Relaxed point defects in HgCa12O13 (I4/m)

Each is one defect in a periodic cell, named by the atoms that it adds and removes. Nearby atoms may have rearranged, and its site needn't be the most stable one. Unless it was free, the lattice is the bulk crystal's, which may come from another functional.

One O vacancy (Ca36Hg3O38, charge +2), relaxed in r2SCAN:
77
Lattice="6.12 -6.12 -7.1927 -6.12 -6.12 -7.1927 6.12 6.12 -7.1927" pbc="T T T"
O 3.761 -6.59 -16.825
Hg 6.12 -6.118 -16.756
Ca 3.297 -4.234 -16.783
O 5.644 -3.752 -16.824
Ca 8.002 -3.295 -16.786
Ca 1.883 -9.415 -14.384
O 1.412 -7.066 -14.391
Ca 3.778 -6.592 -14.381
Ca 0.961 -4.738 -14.402
O 3.305 -4.242 -14.384
Ca 5.647 -3.778 -14.383
O 7.995 -3.302 -14.387
Ca 2.823 -1.883 -14.389
O 5.175 -1.408 -14.389
Ca 7.505 -0.959 -14.401
O 0.476 -2.364 -14.35
O 9.88 -0.471 -14.349
Ca -0.504 -9.76 -11.992
O 1.847 -9.463 -11.989
O -0.945 -7.533 -11.988
Ca 1.406 -7.06 -11.99
O 3.69 -6.607 -11.991
Ca -1.406 -5.178 -11.989
O 0.946 -4.705 -11.991
Ca 3.326 -4.254 -11.987
O 5.631 -3.687 -11.991
Ca 7.984 -3.323 -11.989
O -1.847 -2.775 -11.99
Ca 0.504 -2.479 -11.989
O 2.777 -1.849 -11.992
Ca 5.179 -1.403 -11.988
O 7.535 -0.947 -11.989
Ca 9.758 -0.5 -11.991
Ca 2.481 0.503 -11.991
O 4.705 0.949 -11.99
Ca 7.061 1.404 -11.991
O 9.463 1.852 -11.986
O -3.304 -7.996 -9.595
Ca -0.96 -7.499 -9.576
O 1.412 -7.066 -9.589
Ca 3.777 -6.591 -9.599
Ca -3.776 -5.646 -9.599
O -1.411 -5.171 -9.589
Ca 0.961 -4.738 -9.58
O 3.305 -4.241 -9.59
Ca 5.647 -3.779 -9.6
O 7.995 -3.302 -9.591
Ca -1.881 -2.822 -9.595
O 0.475 -2.365 -9.63
Ca 2.822 -1.883 -9.597
O 5.175 -1.408 -9.587
Ca 7.504 -0.959 -9.578
O 2.359 0.473 -9.632
Ca 4.737 0.962 -9.578
O 7.065 1.41 -9.59
O 4.245 3.305 -9.592
Ca 6.594 3.781 -9.598
O -3.758 -5.646 -7.157
Ca -1.383 -5.159 -7.209
O 0.946 -4.71 -7.199
Ca 3.298 -4.235 -7.189
O 5.646 -3.755 -7.159
O -1.873 -2.816 -7.196
Ca 0.475 -2.339 -7.188
O 2.817 -1.876 -7.198
Ca 5.161 -1.381 -7.206
O 0 0.001 -7.201
Ca 2.343 0.474 -7.189
O 4.709 0.948 -7.198
Ca 4.239 3.297 -7.193
Ca -1.864 -2.795 -4.798
O 0.49 -2.431 -4.797
Ca 2.795 -1.863 -4.8
Hg 0.001 0.001 -4.798
O 2.43 0.489 -4.798
O 0.001 0.001 -2.395
Hg 0.001 0.001 -0.031

One O vacancy (Ca36Hg3O38, charge +1, atomic moments summing to 0.6 μB), loosely relaxed in r2SCAN:
77
Lattice="6.12 -6.12 -7.1927 -6.12 -6.12 -7.1927 6.12 6.12 -7.1927" pbc="T T T"
Hg 6.12 -6.118 -16.909
O 3.699 -6.605 -16.812
Ca 3.298 -4.24 -16.788
O 5.63 -3.693 -16.811
Ca 7.996 -3.297 -16.789
Ca 1.876 -9.417 -14.384
O 1.414 -7.066 -14.387
Ca 3.788 -6.591 -14.398
Ca 0.961 -4.739 -14.398
O 3.308 -4.243 -14.388
Ca 5.647 -3.789 -14.398
O 7.994 -3.306 -14.388
O 0.491 -2.424 -14.363
Ca 2.822 -1.877 -14.384
O 5.176 -1.41 -14.387
Ca 7.504 -0.959 -14.398
O 9.819 -0.486 -14.361
Hg 0.001 0.001 -14.265
Ca -0.498 -9.788 -11.991
O 1.856 -9.451 -11.99
O -0.951 -7.529 -11.989
Ca 1.407 -7.064 -11.99
O 3.699 -6.6 -11.99
Ca -1.407 -5.174 -11.99
O 0.951 -4.709 -11.99
Ca 3.33 -4.249 -11.99
O 5.638 -3.696 -11.991
Ca 7.988 -3.327 -11.99
O -1.855 -2.787 -11.99
Ca 0.499 -2.45 -11.991
O 2.789 -1.86 -11.99
Ca 5.177 -1.403 -11.989
O 7.531 -0.953 -11.99
Ca 9.787 -0.494 -11.99
Ca 2.454 0.496 -11.991
O 4.71 0.955 -11.989
Ca 7.064 1.405 -11.99
O 9.452 1.862 -11.989
O -3.308 -7.995 -9.592
Ca -0.96 -7.499 -9.58
O 1.415 -7.066 -9.592
Ca 3.788 -6.59 -9.582
Ca -3.787 -5.647 -9.583
O -1.414 -5.171 -9.592
Ca 0.961 -4.739 -9.581
O 3.308 -4.243 -9.592
Ca 5.647 -3.789 -9.583
O 7.994 -3.306 -9.592
Ca -1.875 -2.82 -9.596
O 0.49 -2.424 -9.618
Ca 2.822 -1.877 -9.595
O 5.175 -1.411 -9.592
Ca 7.504 -0.959 -9.581
O 2.421 0.488 -9.62
Ca 4.737 0.962 -9.581
O 7.065 1.413 -9.592
O 4.247 3.309 -9.592
Ca 6.593 3.792 -9.583
O 0 0.001 -7.258
O -3.698 -5.632 -7.169
Ca -1.382 -5.159 -7.206
O 0.945 -4.707 -7.194
Ca 3.299 -4.241 -7.191
O 5.63 -3.694 -7.171
O -1.873 -2.812 -7.196
Ca 0.474 -2.328 -7.205
O 2.813 -1.875 -7.195
Ca 5.16 -1.379 -7.205
Ca 2.332 0.473 -7.206
O 4.706 0.948 -7.195
Ca 4.245 3.299 -7.191
Ca -1.868 -2.791 -4.797
O 0.482 -2.422 -4.798
Ca 2.791 -1.869 -4.797
Hg 0.001 0.001 -4.798
O 2.421 0.482 -4.798
O 0 0.001 -2.338

One Ca vacancy (Ca35Hg3O39, charge -2), relaxed in r2SCAN:
77
Lattice="6.12 -6.12 -7.1927 -6.12 -6.12 -7.1927 6.12 6.12 -7.1927" pbc="T T T"
O 3.667 -6.601 -16.784
Ca 3.307 -4.234 -16.791
O 5.636 -3.669 -16.786
Ca 7.996 -3.305 -16.775
Ca 1.93 -9.449 -14.383
O 1.397 -7.064 -14.385
Ca 3.763 -6.574 -14.383
Ca 0.97 -4.726 -14.386
O 3.305 -4.231 -14.385
Ca 5.653 -3.789 -14.385
O 8.019 -3.311 -14.384
O 0.49 -2.483 -14.384
Ca 2.851 -1.833 -14.383
O 5.201 -1.577 -14.386
Ca 7.449 -0.906 -14.385
O 9.894 -0.481 -14.385
Hg 12.189 -0.013 -14.384
Ca 5.152 -1.337 -12.054
Ca 7.016 1.369 -12.05
Ca -0.462 -9.889 -11.98
O 1.885 -9.432 -11.983
O -0.942 -7.54 -11.992
Ca 1.392 -7.07 -11.984
O 3.667 -6.602 -11.985
Ca -1.388 -5.166 -12.006
O 0.966 -4.707 -11.991
Ca 3.308 -4.234 -11.98
O 5.637 -3.669 -11.983
Ca 7.996 -3.304 -11.992
O -1.877 -2.792 -11.999
Ca 0.47 -2.347 -11.981
O 2.805 -1.869 -11.987
O 7.535 -0.952 -11.998
Ca 9.893 -0.472 -11.959
Ca 2.396 0.482 -12.017
O 9.451 1.881 -11.976
O -0.003 -0.006 -11.892
O 4.696 0.947 -11.823
O -1.425 -5.172 -9.752
O -3.313 -7.987 -9.586
O 1.417 -7.073 -9.58
Ca 3.775 -6.592 -9.618
Ca -3.723 -5.637 -9.562
O 3.329 -4.239 -9.602
Ca 5.657 -3.769 -9.598
O 8.004 -3.312 -9.591
O 0.497 -2.466 -9.58
Ca 2.819 -1.88 -9.585
O 5.178 -1.42 -9.588
Ca 7.512 -0.95 -9.594
Hg -0.003 -0.011 -9.573
O 2.432 0.485 -9.574
Ca 4.732 0.953 -9.568
O 7.086 1.411 -9.588
O 4.243 3.327 -9.583
Ca 6.591 3.772 -9.595
Ca -0.965 -7.456 -9.527
Ca 0.894 -4.751 -9.529
Ca -1.862 -2.881 -9.529
O -3.969 -5.692 -7.193
O 1.142 -4.695 -7.193
Ca 3.348 -4.228 -7.192
O 5.651 -3.639 -7.193
O -1.917 -2.658 -7.194
Ca 0.43 -2.445 -7.192
O 2.819 -1.866 -7.191
Ca 5.179 -1.392 -7.194
O 0.014 -0.025 -7.191
Ca 2.345 0.455 -7.193
O 4.711 0.949 -7.191
Ca 4.249 3.298 -7.194
Ca -1.863 -2.88 -4.86
O 0.496 -2.468 -4.804
Ca 2.819 -1.88 -4.797
Hg -0.003 -0.012 -4.812
O 2.432 0.486 -4.812
O -0.001 -0.006 -2.493

One interstitial O atom (Ca36Hg3O40, charge -2), loosely relaxed in r2SCAN:
79
Lattice="6.12 -6.12 -7.1927 -6.12 -6.12 -7.1927 6.12 6.12 -7.1927" pbc="T T T"
O 6.127 -6.104 -19.199
O 3.365 -6.471 -17.011
Hg 6.212 -5.987 -16.794
Ca 3.278 -4.261 -16.807
O 5.638 -3.665 -16.786
Ca 8.003 -3.298 -16.782
Ca 1.864 -9.438 -14.391
O 1.372 -7.093 -14.4
Ca 3.771 -6.591 -14.376
Ca 0.961 -4.746 -14.403
O 3.313 -4.232 -14.395
O 8.023 -3.282 -14.393
O 0.493 -2.436 -14.424
Ca 2.815 -1.886 -14.403
O 5.164 -1.411 -14.405
Ca 7.509 -0.961 -14.393
O 9.825 -0.481 -14.422
Hg -0.007 -0.01 -14.362
Ca 5.649 -3.758 -14.334
O 6.278 -5.892 -13.872
O 0.977 -4.767 -12.054
O 7.487 -0.971 -12.054
Ca -0.489 -9.891 -11.998
O 1.837 -9.456 -11.972
O -0.953 -7.546 -11.99
Ca 1.384 -7.1 -12.013
O 3.614 -6.638 -11.962
Ca -1.346 -5.147 -11.976
Ca 3.309 -4.256 -11.989
Ca 7.989 -3.309 -11.982
O -1.864 -2.796 -12.015
Ca 0.499 -2.363 -12.004
O 2.819 -1.855 -12.038
Ca 5.143 -1.367 -11.994
Ca 9.869 -0.466 -11.996
Ca 2.349 0.477 -12.002
O 4.698 0.939 -11.967
Ca 7.079 1.37 -11.987
O 9.431 1.913 -12.034
O 5.595 -3.566 -11.936
Hg 6.138 -6.093 -11.807
O 0.728 -2.689 -9.827
O -3.317 -7.984 -9.602
Ca -0.96 -7.515 -9.597
O 1.411 -7.126 -9.598
Ca 3.758 -6.612 -9.611
Ca -3.726 -5.625 -9.6
O -1.391 -5.19 -9.575
Ca 0.981 -4.806 -9.605
O 3.361 -4.294 -9.592
Ca 5.633 -3.749 -9.594
O 7.973 -3.325 -9.595
Ca -1.822 -2.748 -9.597
Ca 2.796 -1.898 -9.611
O 5.123 -1.399 -9.577
Ca 7.442 -0.969 -9.612
O 2.439 0.515 -9.599
Ca 4.715 0.958 -9.587
O 7.007 1.435 -9.585
O 4.24 3.31 -9.576
Ca 6.595 3.747 -9.609
O -0.822 -1.244 -8.44
O -3.732 -5.668 -7.211
Ca -1.397 -5.173 -7.193
O 0.953 -4.743 -7.193
Ca 3.29 -4.241 -7.211
O 5.608 -3.694 -7.199
Ca 0.486 -2.341 -7.175
O 2.816 -1.863 -7.198
Ca 5.151 -1.39 -7.195
O 4.724 0.956 -7.192
Ca 4.256 3.308 -7.191
O -2.01 -2.989 -7.054
Ca 2.368 0.495 -7.138
Ca -1.876 -2.827 -4.794
O 0.501 -2.516 -4.771
Ca 2.802 -1.859 -4.799
O 2.576 0.518 -4.747
O 0.004 -0.009 -2.434

One interstitial O atom (Ca36Hg3O40, charge -1, atomic moments summing to 0.9 μB), loosely relaxed in r2SCAN:
79
Lattice="6.12 -6.12 -7.1927 -6.12 -6.12 -7.1927 6.12 6.12 -7.1927" pbc="T T T"
O 6.125 -6.101 -19.267
Hg 6.201 -5.931 -17.074
O 3.481 -6.583 -16.914
Ca 3.287 -4.28 -16.802
O 5.62 -3.647 -16.801
Ca 8.003 -3.299 -16.791
Ca 1.871 -9.435 -14.404
O 1.375 -7.093 -14.394
Ca 3.75 -6.593 -14.363
Ca 0.95 -4.75 -14.398
O 3.303 -4.246 -14.402
Ca 5.632 -3.732 -14.365
O 8.004 -3.306 -14.402
O 0.482 -2.44 -14.414
Ca 2.804 -1.891 -14.4
O 5.154 -1.411 -14.399
Ca 7.503 -0.977 -14.389
O 9.818 -0.495 -14.409
O 6.218 -5.879 -13.852
Ca -0.497 -9.859 -12.031
O 1.847 -9.456 -11.99
O -0.965 -7.539 -11.998
Ca 1.374 -7.097 -12.007
O 3.612 -6.638 -11.966
Ca -1.376 -5.143 -11.976
O 0.965 -4.753 -12.039
Ca 3.312 -4.261 -11.994
O 5.605 -3.603 -11.956
Ca 7.995 -3.318 -11.979
O -1.869 -2.795 -11.994
Ca 0.487 -2.385 -12.011
O 2.802 -1.871 -12.015
Ca 5.143 -1.383 -11.989
O 7.501 -0.975 -12.027
Ca 9.853 -0.486 -11.999
Ca 2.376 0.477 -12.025
O 4.7 0.942 -11.989
Ca 7.075 1.35 -11.977
O 9.431 1.88 -12.013
Hg 6.123 -6.108 -11.767
O 0.582 -2.644 -9.755
O -3.32 -7.999 -9.595
Ca -0.97 -7.507 -9.601
O 1.405 -7.117 -9.594
Ca 3.744 -6.616 -9.605
Ca -3.726 -5.618 -9.599
O -1.403 -5.182 -9.581
Ca 0.965 -4.795 -9.608
O 3.331 -4.278 -9.595
Ca 5.628 -3.745 -9.595
O 7.971 -3.325 -9.592
Ca 2.76 -1.895 -9.601
O 5.12 -1.411 -9.585
Ca 7.461 -0.98 -9.601
O 2.456 0.502 -9.608
Ca 4.717 0.948 -9.593
O 7.037 1.407 -9.587
O 4.24 3.304 -9.582
Ca 6.597 3.736 -9.602
Ca -1.766 -2.681 -9.531
O -0.5 -0.911 -8.255
O -3.72 -5.661 -7.211
Ca -1.399 -5.178 -7.206
O 0.958 -4.764 -7.19
Ca 3.305 -4.263 -7.208
O 5.614 -3.696 -7.207
O 2.802 -1.89 -7.191
Ca 5.14 -1.387 -7.202
Ca 2.347 0.472 -7.174
O 4.706 0.949 -7.198
Ca 4.242 3.296 -7.187
O -1.949 -2.917 -7.123
Ca 0.519 -2.443 -7.129
Ca -1.88 -2.819 -4.793
O 0.498 -2.523 -4.769
Ca 2.798 -1.868 -4.785
O 2.522 0.502 -4.768
O -0.005 -0.016 -2.408
Hg -0.007 -0.014 -0.031

One interstitial Ca atom (Ca37Hg3O39, charge +2), loosely relaxed in r2SCAN:
79
Lattice="6.12 -6.12 -7.1927 -6.12 -6.12 -7.1927 6.12 6.12 -7.1927" pbc="T T T"
Hg 5.419 -5.664 -17.206
O 3.614 -6.698 -16.756
O 5.662 -3.598 -16.755
Ca 8.034 -3.305 -16.775
Ca 3.13 -4.122 -16.741
Ca 1.893 -9.442 -14.382
O 1.406 -7.091 -14.382
Ca 3.761 -6.631 -14.353
Ca 0.964 -4.744 -14.355
O 3.32 -4.266 -14.402
Ca 5.652 -3.782 -14.35
O 8.02 -3.312 -14.357
O 0.506 -2.43 -14.375
Ca 2.817 -1.886 -14.364
O 5.177 -1.436 -14.39
Ca 7.513 -0.992 -14.412
O 9.829 -0.489 -14.406
O 6.089 -6.123 -14.274
Ca -0.459 -9.801 -12.105
Ca 9.818 -0.544 -12.099
O 1.868 -9.449 -11.985
O -0.963 -7.534 -12.016
Ca 1.404 -7.092 -11.984
O 3.684 -6.653 -11.989
O 0.985 -4.736 -11.976
Ca 3.332 -4.315 -12.026
O 5.644 -3.693 -11.975
O -1.861 -2.819 -11.986
Ca 0.497 -2.38 -11.973
O 2.847 -1.914 -11.993
Ca 5.212 -1.406 -12.025
O 7.545 -0.982 -11.991
O 0.03 -0.031 -12.024
Ca 2.368 0.461 -11.972
O 4.729 0.922 -11.989
O 9.466 1.852 -11.961
Ca -1.326 -5.162 -11.93
Ca 8.006 -3.303 -11.938
Ca 7.084 1.321 -11.936
Ca 3.114 -2.109 -9.746
O -3.319 -7.989 -9.594
Ca -0.95 -7.494 -9.587
O 1.416 -7.101 -9.592
Ca 3.78 -6.627 -9.604
Ca -3.748 -5.665 -9.575
O -1.389 -5.199 -9.563
Ca 0.984 -4.788 -9.579
O 3.367 -4.317 -9.593
Ca 5.727 -3.849 -9.594
O 8.02 -3.335 -9.571
Ca -1.856 -2.876 -9.582
O 0.485 -2.565 -9.621
O 5.232 -1.446 -9.598
Ca 7.501 -0.993 -9.57
O 2.523 0.538 -9.619
Ca 4.76 0.948 -9.59
O 7.064 1.39 -9.564
O 4.257 3.293 -9.574
Ca 6.569 3.779 -9.579
Ca 1.163 -0.792 -8.678
O 2.705 -1.818 -7.297
O -3.711 -5.658 -7.177
Ca -1.415 -5.233 -7.18
O 0.964 -4.777 -7.151
Ca 3.312 -4.278 -7.195
O 5.615 -3.687 -7.219
O -1.876 -2.859 -7.166
Ca 5.19 -1.383 -7.208
O 4.76 0.956 -7.159
Ca 4.297 3.323 -7.194
Ca 0.384 -2.607 -6.965
Ca 2.543 0.647 -6.963
Ca -1.907 -2.856 -4.752
Ca 2.813 -1.876 -4.784
Hg -0.006 -0.015 -4.772
O 0.507 -2.504 -4.734
O 2.494 0.485 -4.735
O 0.021 -0.03 -2.438
Hg 0.028 -0.017 -0.035

One interstitial Ca atom (Ca37Hg3O39, charge +1, atomic moments summing to 0.8 μB), loosely relaxed in r2SCAN:
79
Lattice="6.12 -6.12 -7.1927 -6.12 -6.12 -7.1927 6.12 6.12 -7.1927" pbc="T T T"
Hg 5.525 -5.727 -17.26
O 3.532 -6.658 -16.773
Ca 3.187 -4.164 -16.754
O 5.59 -3.53 -16.773
Ca 7.99 -3.337 -16.779
Ca 1.888 -9.445 -14.384
O 1.411 -7.098 -14.37
Ca 3.774 -6.623 -14.377
Ca 0.976 -4.753 -14.359
O 3.33 -4.27 -14.393
Ca 5.649 -3.792 -14.376
O 8.014 -3.331 -14.36
O 0.518 -2.484 -14.384
Ca 2.814 -1.886 -14.37
O 5.167 -1.434 -14.386
Ca 7.499 -1.005 -14.406
O 9.764 -0.51 -14.42
O 0.002 -0.013 -12.252
Ca -0.476 -9.803 -12.1
Ca 9.816 -0.526 -12.095
O 1.865 -9.457 -11.983
O -0.969 -7.514 -12.018
Ca 1.396 -7.096 -11.985
O 3.672 -6.657 -11.984
O 0.992 -4.732 -11.971
Ca 3.335 -4.319 -12.028
O 5.638 -3.683 -11.97
O -1.863 -2.809 -11.983
Ca 0.49 -2.363 -11.98
O 2.835 -1.912 -11.99
Ca 5.2 -1.404 -12.03
O 7.529 -0.99 -11.994
Ca 2.349 0.457 -11.978
O 4.724 0.928 -11.984
O 9.448 1.866 -11.989
Ca -1.316 -5.145 -11.923
Ca 7.997 -3.298 -11.934
Ca 7.087 1.31 -11.925
Ca 3.105 -2.107 -9.746
O -3.33 -7.989 -9.585
Ca -0.963 -7.475 -9.591
O 1.413 -7.108 -9.594
Ca 3.762 -6.641 -9.599
Ca -3.732 -5.653 -9.567
O -1.383 -5.166 -9.562
Ca 0.99 -4.788 -9.575
O 3.374 -4.321 -9.6
Ca 5.72 -3.832 -9.589
O 8.019 -3.337 -9.571
Ca -1.839 -2.824 -9.582
O 0.545 -2.576 -9.59
O 5.216 -1.445 -9.604
Ca 7.482 -0.992 -9.566
O 2.559 0.491 -9.588
Ca 4.763 0.95 -9.584
O 7.067 1.389 -9.564
O 4.245 3.29 -9.572
Ca 6.583 3.753 -9.568
Ca 1.178 -0.795 -8.621
O 2.719 -1.835 -7.251
O -3.653 -5.645 -7.188
Ca -1.403 -5.221 -7.178
Ca 3.323 -4.29 -7.201
O 5.605 -3.633 -7.232
O -1.866 -2.84 -7.165
Ca 5.182 -1.372 -7.205
Ca 4.301 3.331 -7.194
O 0.97 -4.783 -7.145
O 4.763 0.967 -7.15
O 0.012 -0.027 -6.996
Ca 0.391 -2.626 -6.934
Ca 2.559 0.645 -6.938
Ca 2.811 -1.873 -4.765
Ca -1.91 -2.854 -4.744
O 0.503 -2.526 -4.715
Hg -0.006 -0.017 -4.74
O 2.513 0.5 -4.717
O 0.019 -0.032 -2.418
Hg 0.025 -0.017 -0.095

One interstitial Hg atom (Ca36Hg4O39, charge +2), loosely relaxed in r2SCAN:
79
Lattice="6.12 -6.12 -7.1927 -6.12 -6.12 -7.1927 6.12 6.12 -7.1927" pbc="T T T"
O 3.491 -6.54 -16.763
Hg 6.838 -5.072 -16.817
Ca 3.198 -4.232 -16.769
O 5.42 -3.628 -16.778
Ca 8.287 -2.935 -16.759
O 1.391 -7.113 -14.36
Ca 0.943 -4.761 -14.373
O 3.284 -4.276 -14.359
O 7.999 -3.329 -14.433
O 0.487 -2.453 -14.358
Ca 2.814 -1.915 -14.373
O 5.166 -1.442 -14.371
O 9.805 -0.53 -14.372
Ca 1.829 -9.463 -14.337
Ca 3.707 -6.613 -14.307
Ca 5.596 -3.781 -14.336
Ca 7.489 -0.959 -14.349
Hg -0.008 -0.035 -14.327
Ca -0.531 -9.891 -12.035
O -0.957 -7.56 -11.984
Ca 1.366 -7.082 -11.988
O 3.681 -6.651 -11.964
Ca -1.392 -5.225 -11.997
O 0.934 -4.741 -11.981
Ca 3.289 -4.271 -11.974
O 5.618 -3.734 -11.991
Ca 7.95 -3.342 -12.016
Ca 0.501 -2.398 -12.01
O 2.816 -1.916 -11.989
Ca 5.156 -1.424 -11.98
O 7.516 -0.993 -11.98
Ca 9.847 -0.497 -12.013
Ca 2.398 0.421 -12.039
O 4.712 0.927 -11.984
Ca 7.069 1.353 -11.973
O 9.406 1.843 -11.988
O 1.88 -9.454 -11.911
O -1.897 -2.858 -11.918
O -0.004 -0.025 -11.88
O -3.327 -8.025 -9.578
Ca -0.983 -7.51 -9.579
O 1.409 -7.019 -9.574
Ca 3.852 -6.534 -9.575
Ca -3.863 -5.767 -9.577
O -1.434 -5.28 -9.58
Ca 0.964 -4.795 -9.579
O 3.309 -4.284 -9.576
Ca 5.624 -3.818 -9.58
O 7.881 -3.39 -9.578
Ca -2.18 -3.231 -9.588
O 0.673 -2.561 -9.572
Ca 2.904 -1.962 -9.579
O 5.176 -1.447 -9.582
Ca 7.433 -1.004 -9.575
O 2.61 0.339 -9.582
Ca 4.788 0.937 -9.578
O 7.047 1.379 -9.578
O 4.343 3.323 -9.576
Ca 6.598 3.752 -9.575
Hg -0.715 -1.08 -9.524
O -0.012 -0.037 -7.271
O -3.703 -5.658 -7.187
Ca -1.39 -5.222 -7.165
O 0.937 -4.744 -7.174
Ca 3.292 -4.274 -7.177
O 5.617 -3.732 -7.176
O -1.898 -2.852 -7.241
O 2.814 -1.913 -7.166
Ca 5.154 -1.423 -7.186
O 4.707 0.924 -7.176
Ca 0.508 -2.416 -7.121
Ca 2.381 0.428 -7.135
Ca 4.276 3.274 -7.135
Ca -1.847 -2.846 -4.817
O 0.488 -2.458 -4.788
Ca 2.813 -1.914 -4.782
Hg -0.009 -0.034 -4.822
O 2.414 0.462 -4.781
O -0.007 -0.031 -2.385

One interstitial Hg atom (Ca36Hg4O39, charge +1, atomic moments summing to 0.9 μB), loosely relaxed in r2SCAN:
79
Lattice="6.12 -6.12 -7.1927 -6.12 -6.12 -7.1927 6.12 6.12 -7.1927" pbc="T T T"
O 3.412 -6.622 -16.764
Hg 6.796 -5.126 -16.848
Ca 3.249 -4.262 -16.771
O 5.456 -3.523 -16.776
Ca 8.277 -2.982 -16.755
O 1.379 -7.119 -14.359
Ca 0.954 -4.767 -14.372
O 3.299 -4.281 -14.363
O 8.001 -3.334 -14.418
O 0.5 -2.491 -14.366
Ca 2.812 -1.912 -14.377
O 5.159 -1.433 -14.365
O 9.773 -0.538 -14.381
Ca 1.823 -9.464 -14.34
Ca 3.703 -6.623 -14.308
Ca 5.606 -3.779 -14.342
Ca 7.488 -0.971 -14.349
Hg -0.008 -0.034 -14.344
Ca -0.524 -9.879 -12.033
O -0.965 -7.548 -11.99
Ca 1.363 -7.094 -11.989
O 3.646 -6.659 -11.954
Ca -1.387 -5.213 -11.997
O 0.942 -4.753 -11.987
Ca 3.29 -4.275 -11.972
O 5.603 -3.694 -11.981
Ca 7.94 -3.346 -12.009
Ca 0.495 -2.406 -12.003
O 2.803 -1.907 -11.985
Ca 5.148 -1.418 -11.979
O 7.507 -1 -11.983
Ca 9.847 -0.505 -12.009
O -0.003 -0.024 -12.027
Ca 2.401 0.434 -12.038
O 4.723 0.933 -11.99
Ca 7.082 1.345 -11.973
O 9.422 1.84 -11.986
O 1.881 -9.458 -11.922
O -1.899 -2.851 -11.927
O -3.332 -8.028 -9.578
Ca -0.993 -7.478 -9.579
O 1.414 -7.05 -9.574
Ca 3.834 -6.543 -9.574
Ca -3.85 -5.759 -9.578
O -1.434 -5.256 -9.58
Ca 0.975 -4.83 -9.58
O 3.314 -4.278 -9.578
Ca 5.611 -3.805 -9.58
O 7.879 -3.402 -9.576
Ca -2.172 -3.199 -9.589
O 0.638 -2.667 -9.57
Ca 2.849 -1.927 -9.578
O 5.141 -1.446 -9.581
Ca 7.397 -1.02 -9.576
O 2.689 0.429 -9.582
Ca 4.824 0.955 -9.58
O 7.079 1.379 -9.577
O 4.344 3.338 -9.574
Ca 6.612 3.737 -9.575
Hg -0.683 -1.042 -9.497
O -3.665 -5.648 -7.197
Ca -1.383 -5.212 -7.167
O 0.945 -4.757 -7.168
Ca 3.291 -4.28 -7.183
O 5.603 -3.688 -7.185
O -1.898 -2.849 -7.228
O 2.802 -1.907 -7.17
Ca 5.142 -1.411 -7.186
O 4.715 0.933 -7.174
Ca 0.507 -2.426 -7.122
O -0.015 -0.041 -7.125
Ca 2.375 0.439 -7.144
Ca 4.284 3.279 -7.14
Ca -1.84 -2.842 -4.811
O 0.5 -2.498 -4.777
Ca 2.811 -1.907 -4.779
Hg -0.009 -0.033 -4.808
O 2.449 0.472 -4.773
O -0.008 -0.033 -2.384

O in place of one Ca atom (Ca35Hg3O40, charge +2), loosely relaxed in r2SCAN:
78
Lattice="6.12 -6.12 -7.1927 -6.12 -6.12 -7.1927 6.12 6.12 -7.1927" pbc="T T T"
O 6.121 -6.116 -19.5
O 3.703 -6.623 -16.794
Ca 3.297 -4.278 -16.784
O 5.625 -3.76 -16.785
Ca 8.011 -3.306 -16.73
O 0.895 -8.936 -14.874
O 1.329 -7.008 -14.365
Ca 3.779 -6.688 -14.387
O 6.122 -6.116 -14.384
Ca 0.942 -4.724 -14.39
O 3.301 -4.311 -14.384
Ca 5.628 -3.816 -14.387
O 8.001 -3.277 -14.373
O 0.493 -2.515 -14.386
Ca 2.819 -1.985 -14.389
O 5.148 -1.401 -14.389
Ca 7.435 -0.965 -14.384
O 10.168 -0.367 -14.386
Hg 0.035 -0.055 -14.387
O -0.943 -7.544 -12
Ca 1.402 -7.153 -11.982
O 3.722 -6.612 -11.976
Ca -1.398 -5.165 -11.963
O 0.945 -4.739 -11.984
Ca 3.295 -4.274 -11.985
O 5.628 -3.75 -11.983
Ca 8.004 -3.311 -12.045
O -1.867 -2.804 -12.002
Ca 0.482 -2.393 -11.994
O 2.81 -1.893 -12.003
Ca 5.144 -1.387 -12.001
O 7.552 -0.939 -12.02
Ca 2.34 0.541 -12.014
O 4.68 0.941 -12.026
Ca 7.06 1.391 -11.988
O 9.473 1.867 -12.029
Ca -0.395 -9.852 -11.936
Ca 9.882 -0.485 -11.947
O 1.869 -9.439 -11.787
O 7.999 -3.35 -9.776
O -3.305 -8.018 -9.59
Ca -0.963 -7.521 -9.583
Ca 3.763 -6.605 -9.63
Ca -3.768 -5.628 -9.576
O -1.436 -5.19 -9.562
Ca 0.944 -4.731 -9.603
O 3.344 -4.247 -9.556
Ca 5.679 -3.711 -9.647
O 0.482 -2.381 -9.627
Ca 2.814 -1.869 -9.628
O 5.147 -1.399 -9.614
Ca 7.494 -1.015 -9.583
O 2.386 0.463 -9.603
Ca 4.71 0.966 -9.621
O 7.063 1.378 -9.607
O 4.261 3.324 -9.574
Ca 6.597 3.722 -9.586
O 1.433 -7.05 -9.544
Ca -1.911 -2.834 -9.538
Hg 0.006 -0.023 -9.549
O 6.123 -6.098 -9.272
O -4.02 -5.859 -7.2
Ca -1.426 -5.093 -7.195
O 0.981 -4.731 -7.197
Ca 3.241 -4.194 -7.197
O 5.894 -3.503 -7.175
O -1.691 -2.8 -7.202
Ca 0.507 -2.325 -7.188
O 2.851 -1.884 -7.199
Ca 5.107 -1.264 -7.209
Ca 2.327 0.475 -7.196
O 4.671 0.973 -7.193
Ca 4.272 3.267 -7.197
Ca -1.946 -2.836 -4.859
O 0.49 -2.385 -4.759
Ca 2.829 -1.886 -4.778
Hg 0.005 -0.031 -4.834
O 2.393 0.46 -4.78
